Relaxed structures from a DFT study of C6H6 adsorbed on Mo(110)

They can include metastable forms and reference structures, such as a clean host or a free molecule. Learned potentials proposed many of the starting structures, and made any amorphous part.

A slab (C6H6Mo64), relaxed in rev-vdW-DF2 with the first 32 atoms held:
76
Lattice="10.9074 0 0 -3.6358 10.2836 0 0 0 22.5" pbc="T T F"
Mo 0 0 6
Mo 2.727 0 6
Mo 5.454 0 6
Mo 8.181 0 6
Mo -0.909 2.571 6
Mo 1.818 2.571 6
Mo 4.545 2.571 6
Mo 7.272 2.571 6
Mo -1.818 5.142 6
Mo 0.909 5.142 6
Mo 3.636 5.142 6
Mo 6.363 5.142 6
Mo -2.727 7.713 6
Mo 0 7.713 6
Mo 2.727 7.713 6
Mo 5.454 7.713 6
Mo 0.909 1.285 8.226
Mo 3.636 1.285 8.226
Mo 6.363 1.285 8.226
Mo 9.089 1.285 8.226
Mo 0 3.856 8.226
Mo 2.727 3.856 8.226
Mo 5.454 3.856 8.226
Mo 8.181 3.856 8.226
Mo -0.909 6.427 8.226
Mo 1.818 6.427 8.226
Mo 4.545 6.427 8.226
Mo 7.272 6.427 8.226
Mo -1.818 8.998 8.226
Mo 0.909 8.998 8.226
Mo 3.636 8.998 8.226
Mo 6.363 8.998 8.226
Mo 4.551 2.567 10.45
Mo -0.001 0 10.459
Mo 5.438 0 10.458
Mo 8.163 0.013 10.471
Mo -0.907 2.571 10.453
Mo 1.829 2.562 10.47
Mo 7.266 2.585 10.458
Mo -1.816 5.137 10.473
Mo 0.909 5.141 10.453
Mo 3.648 5.134 10.47
Mo 6.372 5.15 10.45
Mo -2.726 7.712 10.473
Mo 0.005 7.712 10.473
Mo 2.727 7.711 10.453
Mo 5.454 7.713 10.459
Mo -0.914 10.272 10.45
Mo 0.889 1.279 12.592
Mo 9.12 1.277 12.591
Mo 0.012 3.852 12.607
Mo 2.665 3.899 12.616
Mo 8.203 3.85 12.599
Mo -0.901 6.421 12.606
Mo 1.826 6.417 12.607
Mo 4.544 6.448 12.592
Mo 7.268 6.439 12.595
Mo -1.83 8.997 12.595
Mo 0.922 8.979 12.599
Mo 3.654 8.972 12.591
Mo 6.371 8.992 12.611
Mo 3.657 1.278 12.673
Mo 6.392 1.265 12.742
Mo 5.468 3.838 12.673
C 3.845 3.063 14.611
C 4.859 0.82 14.866
C 6.189 1.407 14.927
C 3.683 1.635 14.867
C 6.298 2.857 14.868
H 2.957 3.69 14.865
C 5.136 3.692 14.868
H 7.246 3.294 15.206
H 1.128 10.064 15.203
H 2.759 1.261 15.312
H 5.18 4.688 15.312
H 6.985 0.845 15.419

A slab (C6H6Mo64), relaxed in rev-vdW-DF2 with the first 32 atoms held:
76
Lattice="10.9074 0 0 -3.6358 10.2836 0 0 0 22.5" pbc="T T F"
Mo 0 0 6
Mo 2.727 0 6
Mo 5.454 0 6
Mo 8.181 0 6
Mo -0.909 2.571 6
Mo 1.818 2.571 6
Mo 4.545 2.571 6
Mo 7.272 2.571 6
Mo -1.818 5.142 6
Mo 0.909 5.142 6
Mo 3.636 5.142 6
Mo 6.363 5.142 6
Mo -2.727 7.713 6
Mo 0 7.713 6
Mo 2.727 7.713 6
Mo 5.454 7.713 6
Mo 0.909 1.285 8.226
Mo 3.636 1.285 8.226
Mo 6.363 1.285 8.226
Mo 9.089 1.285 8.226
Mo 0 3.856 8.226
Mo 2.727 3.856 8.226
Mo 5.454 3.856 8.226
Mo 8.181 3.856 8.226
Mo -0.909 6.427 8.226
Mo 1.818 6.427 8.226
Mo 4.545 6.427 8.226
Mo 7.272 6.427 8.226
Mo -1.818 8.998 8.226
Mo 0.909 8.998 8.226
Mo 3.636 8.998 8.226
Mo 6.363 8.998 8.226
Mo 6.369 5.137 10.45
Mo -2.717 7.721 10.45
Mo 0.001 0.001 10.458
Mo 2.728 -0.001 10.473
Mo 5.46 -0.001 10.473
Mo 1.818 2.571 10.459
Mo 4.54 2.559 10.45
Mo 7.257 2.571 10.456
Mo 9.982 2.583 10.47
Mo 0.912 5.142 10.454
Mo 3.647 5.133 10.471
Mo -1.823 5.157 10.458
Mo 0.003 7.708 10.473
Mo 2.728 7.712 10.453
Mo 5.466 7.705 10.47
Mo 4.546 10.281 10.453
Mo 0.919 1.28 12.612
Mo 3.625 1.285 12.595
Mo 6.377 1.266 12.598
Mo 9.108 1.26 12.591
Mo 0.033 3.847 12.59
Mo 2.71 3.851 12.592
Mo -0.885 6.421 12.599
Mo 1.831 6.423 12.608
Mo 4.487 6.472 12.617
Mo -1.82 9.01 12.594
Mo 0.918 8.992 12.606
Mo 3.645 8.987 12.607
Mo 6.363 9.02 12.592
Mo 5.48 3.848 12.673
Mo 8.213 3.834 12.739
Mo 7.286 6.411 12.672
C 5.684 5.647 14.611
C 6.697 3.403 14.869
C 8.027 3.989 14.925
C 5.521 4.219 14.866
C 8.138 5.439 14.859
H 4.799 6.276 14.868
C 6.976 6.275 14.867
H 6.601 2.365 15.209
H -1.82 5.877 15.191
H 4.599 3.848 15.315
H 7.023 7.272 15.31
H 8.825 3.427 15.414

A slab (C6H6Mo64), relaxed in rev-vdW-DF2 with the first 32 atoms held:
76
Lattice="10.9074 0 0 -3.6358 10.2836 0 0 0 22.5" pbc="T T F"
Mo 0 0 6
Mo 2.727 0 6
Mo 5.454 0 6
Mo 8.181 0 6
Mo -0.909 2.571 6
Mo 1.818 2.571 6
Mo 4.545 2.571 6
Mo 7.272 2.571 6
Mo -1.818 5.142 6
Mo 0.909 5.142 6
Mo 3.636 5.142 6
Mo 6.363 5.142 6
Mo -2.727 7.713 6
Mo 0 7.713 6
Mo 2.727 7.713 6
Mo 5.454 7.713 6
Mo 0.909 1.285 8.226
Mo 3.636 1.285 8.226
Mo 6.363 1.285 8.226
Mo 9.089 1.285 8.226
Mo 0 3.856 8.226
Mo 2.727 3.856 8.226
Mo 5.454 3.856 8.226
Mo 8.181 3.856 8.226
Mo -0.909 6.427 8.226
Mo 1.818 6.427 8.226
Mo 4.545 6.427 8.226
Mo 7.272 6.427 8.226
Mo -1.818 8.998 8.226
Mo 0.909 8.998 8.226
Mo 3.636 8.998 8.226
Mo 6.363 8.998 8.226
Mo 8.18 0 10.441
Mo 0.909 5.142 10.441
Mo 2.727 0 10.452
Mo 5.443 0.01 10.467
Mo -0.899 2.564 10.459
Mo 1.831 2.564 10.467
Mo 4.548 2.575 10.453
Mo 7.276 2.568 10.468
Mo -1.813 5.139 10.467
Mo 3.631 5.144 10.467
Mo 6.363 5.142 10.473
Mo -0.013 7.72 10.468
Mo 2.717 7.72 10.458
Mo 5.45 7.716 10.468
Mo 8.178 7.708 10.453
Mo -3.625 10.273 10.467
Mo 0.881 1.306 12.647
Mo 6.414 1.297 12.574
Mo 9.087 1.283 12.597
Mo 0.002 3.86 12.596
Mo 2.721 3.909 12.574
Mo 5.462 3.868 12.6
Mo 8.17 3.863 12.615
Mo -0.903 6.375 12.574
Mo 1.816 6.424 12.597
Mo 4.555 6.421 12.614
Mo 7.263 6.416 12.6
Mo 0.938 8.978 12.647
Mo 3.638 9.001 12.597
Mo 6.311 8.987 12.574
Mo 3.652 1.308 12.716
Mo -1.834 8.976 12.715
C 1.294 0.12 14.772
C 2.137 1.311 14.772
C -0.319 8.973 14.773
C 0.523 10.164 14.773
C 3.564 1.184 14.928
C -1.747 9.099 14.928
H 0.264 0.229 15.124
H 1.691 2.246 15.125
H 0.126 8.038 15.125
H 1.553 10.055 15.125
H 4.125 1.976 15.424
H -2.308 8.307 15.423

A slab (C6H6Mo64), relaxed in rev-vdW-DF2 with the first 32 atoms held:
76
Lattice="10.9074 0 0 -3.6358 10.2836 0 0 0 22.5" pbc="T T F"
Mo 0 0 6
Mo 2.727 0 6
Mo 5.454 0 6
Mo 8.181 0 6
Mo -0.909 2.571 6
Mo 1.818 2.571 6
Mo 4.545 2.571 6
Mo 7.272 2.571 6
Mo -1.818 5.142 6
Mo 0.909 5.142 6
Mo 3.636 5.142 6
Mo 6.363 5.142 6
Mo -2.727 7.713 6
Mo 0 7.713 6
Mo 2.727 7.713 6
Mo 5.454 7.713 6
Mo 0.909 1.285 8.226
Mo 3.636 1.285 8.226
Mo 6.363 1.285 8.226
Mo 9.089 1.285 8.226
Mo 0 3.856 8.226
Mo 2.727 3.856 8.226
Mo 5.454 3.856 8.226
Mo 8.181 3.856 8.226
Mo -0.909 6.427 8.226
Mo 1.818 6.427 8.226
Mo 4.545 6.427 8.226
Mo 7.272 6.427 8.226
Mo -1.818 8.998 8.226
Mo 0.909 8.998 8.226
Mo 3.636 8.998 8.226
Mo 6.363 8.998 8.226
Mo 0.898 5.146 10.449
Mo 3.626 5.119 10.437
Mo -2.718 7.736 10.437
Mo 0.011 7.708 10.449
Mo -0.004 0.022 10.458
Mo 2.736 0.002 10.47
Mo 8.182 0.001 10.468
Mo 4.549 2.549 10.459
Mo 1.809 2.569 10.47
Mo 7.27 2.57 10.468
Mo 9.984 2.577 10.468
Mo 6.338 5.141 10.47
Mo 9.064 5.152 10.478
Mo 2.752 7.703 10.477
Mo 5.479 7.714 10.469
Mo 1.832 10.278 10.467
Mo 0.9 1.288 12.602
Mo 3.644 1.283 12.603
Mo 6.374 1.278 12.614
Mo 9.078 1.292 12.613
Mo 2.675 3.841 12.559
Mo 5.447 3.822 12.6
Mo -0.018 3.864 12.609
Mo 8.201 3.864 12.635
Mo -0.877 6.442 12.604
Mo 1.784 6.413 12.604
Mo -1.767 9.013 12.56
Mo 0.927 8.99 12.609
Mo 3.615 8.99 12.636
Mo 6.37 9.033 12.598
Mo 4.483 6.387 12.712
Mo 7.332 6.467 12.716
C 5.342 5.128 14.628
C 6.461 7.731 14.626
C 4.991 7.572 14.74
C 6.811 5.289 14.75
H 4.938 4.144 14.936
C 4.471 6.253 14.932
C 7.33 6.607 14.937
H 6.864 8.717 14.933
H 4.415 8.42 15.14
H 7.386 4.442 15.152
H 3.501 6.093 15.4
H 8.3 6.769 15.405

A slab (C6H6Mo64), relaxed in rev-vdW-DF2 with the first 32 atoms held:
76
Lattice="10.9074 0 0 -3.6358 10.2836 0 0 0 22.5" pbc="T T F"
Mo 0 0 6
Mo 2.727 0 6
Mo 5.454 0 6
Mo 8.181 0 6
Mo -0.909 2.571 6
Mo 1.818 2.571 6
Mo 4.545 2.571 6
Mo 7.272 2.571 6
Mo -1.818 5.142 6
Mo 0.909 5.142 6
Mo 3.636 5.142 6
Mo 6.363 5.142 6
Mo -2.727 7.713 6
Mo 0 7.713 6
Mo 2.727 7.713 6
Mo 5.454 7.713 6
Mo 0.909 1.285 8.226
Mo 3.636 1.285 8.226
Mo 6.363 1.285 8.226
Mo 9.089 1.285 8.226
Mo 0 3.856 8.226
Mo 2.727 3.856 8.226
Mo 5.454 3.856 8.226
Mo 8.181 3.856 8.226
Mo -0.909 6.427 8.226
Mo 1.818 6.427 8.226
Mo 4.545 6.427 8.226
Mo 7.272 6.427 8.226
Mo -1.818 8.998 8.226
Mo 0.909 8.998 8.226
Mo 3.636 8.998 8.226
Mo 6.363 8.998 8.226
Mo -0.902 2.566 10.449
Mo 0.919 5.151 10.45
Mo 2.71 0.013 10.47
Mo 5.454 0 10.459
Mo 10.893 0 10.457
Mo 1.814 2.586 10.457
Mo 4.548 2.571 10.454
Mo 7.284 2.562 10.471
Mo -1.806 5.134 10.47
Mo 3.639 5.137 10.473
Mo 6.364 5.141 10.453
Mo -2.726 7.711 10.453
Mo 0.001 7.713 10.458
Mo 2.729 7.712 10.473
Mo 5.46 7.712 10.473
Mo 4.541 10.272 10.45
Mo 3.669 1.277 12.591
Mo 6.345 1.28 12.593
Mo 2.751 3.851 12.599
Mo 5.468 3.852 12.608
Mo 8.122 3.9 12.617
Mo -0.909 6.448 12.592
Mo 1.816 6.439 12.595
Mo 4.554 6.421 12.606
Mo 7.281 6.417 12.607
Mo -1.799 8.972 12.59
Mo 0.918 8.993 12.611
Mo 3.625 8.998 12.595
Mo 6.377 8.979 12.598
Mo 0.942 1.264 12.739
Mo 9.115 1.278 12.673
Mo 0.016 3.841 12.671
C 9.314 3.067 14.61
C 10.333 0.825 14.865
C 0.755 1.416 14.924
C 9.155 1.638 14.866
C 0.861 2.866 14.863
C -0.303 3.699 14.867
H 8.426 3.691 14.867
H 1.808 3.306 15.199
H 6.605 10.07 15.203
H 8.235 1.264 15.318
H -0.261 4.695 15.31
H 1.553 0.856 15.414
